Relaxed structures: Cu2HgAl2S5

The Cu and Al atoms of Cu2HgAl2S5 were arranged in different patterns on the sites that they share. All patterns used one cell of 20 atoms with 8 of these sites, and the atoms and the lattice relaxed.

Cu2HgAl2S5 (P1), Cm order with 68% unlike pairs, relaxed in PBEsol (VASP):
20
Lattice="-1.4425 -3.765 5.213 1.4421 -3.7648 -5.213 9.8615 1.883 -0.0097" pbc="T T T"
S 5.031 -1.882 -2.89
Hg 2.518 -1.879 -2.167
S 8.511 -1.883 -1.918
Cu 6.392 -1.882 -1.045
S 2.218 -3.763 -0.497
S 2.218 0.002 -0.497
Cu 9.82 -1.884 -0.055
S 5.976 -3.764 0.193
S 5.976 0.001 0.193
Al 3.864 -3.764 1.016
Al 3.864 0 1.016
S 9.424 -3.767 1.1
S 9.425 -0.002 1.1
Al 7.38 -3.765 2.008
Al 7.38 0 2.008
S 3.588 -1.882 2.323
Hg 1.076 -1.879 3.046
S 7.069 -1.883 3.295
Cu 4.95 -1.882 4.169
Cu 8.378 -1.884 5.158

Cu2HgAl2S5 (Cm), Cm order with 53% unlike pairs, relaxed in PBEsol (VASP):
{"group": "Cm", "cell": {"a": 6.624, "b": 19.141, "c": 6.561, "beta": 110.4}, "sites": [["Al", "4b", 0.3844, 0.2966, 0.4812], ["Al", "4b", 0.3984, 0.1035, 0.4863], ["Cu", "4b", 0.3986, 0.3937, 0.0182], ["Cu", "4b", 0.4074, 0.2043, 0.0258], ["Hg", "2a", 0.3839, 0.5, 0.4784], ["Hg", "2a", 0.4233, 0, 0.0606], ["S", "2a", 0.303, 0.5, 0.0849], ["S", "2a", 0.3101, 0, 0.6161], ["S", "4b", 0.2605, 0.1108, 0.1279], ["S", "4b", 0.266, 0.2991, 0.1252], ["S", "4b", 0.2686, 0.3879, 0.6409], ["S", "4b", 0.2693, 0.199, 0.6357]]}

Cu2HgAl2S5 (P1), Cm order with 37% unlike pairs, relaxed in PBEsol (VASP):
20
Lattice="-1.4396 -3.8216 5.1877 1.4299 -3.7974 -5.1723 10.0029 1.9179 0.1178" pbc="T T T"
S 5.044 -1.858 -2.86
Hg 2.002 -2.061 -2.05
S 8.605 -1.872 -1.841
Al 6.565 -1.864 -1.111
S 2.142 -3.879 -0.364
S 2.147 -0.07 -0.372
Cu 9.734 -5.665 0.129
Cu 9.739 -1.856 0.121
S 6.009 -3.767 0.181
S 6.014 0.043 0.173
Al 3.857 -3.775 1.002
Al 3.862 0.034 0.994
S 9.4 -3.757 1.203
S 9.405 0.052 1.195
Cu 7.328 -3.792 2.114
Cu 7.333 0.017 2.107
S 3.609 -1.87 2.32
Hg 0.568 -2.073 3.13
S 7.17 -1.885 3.339
Al 5.13 -1.876 4.069
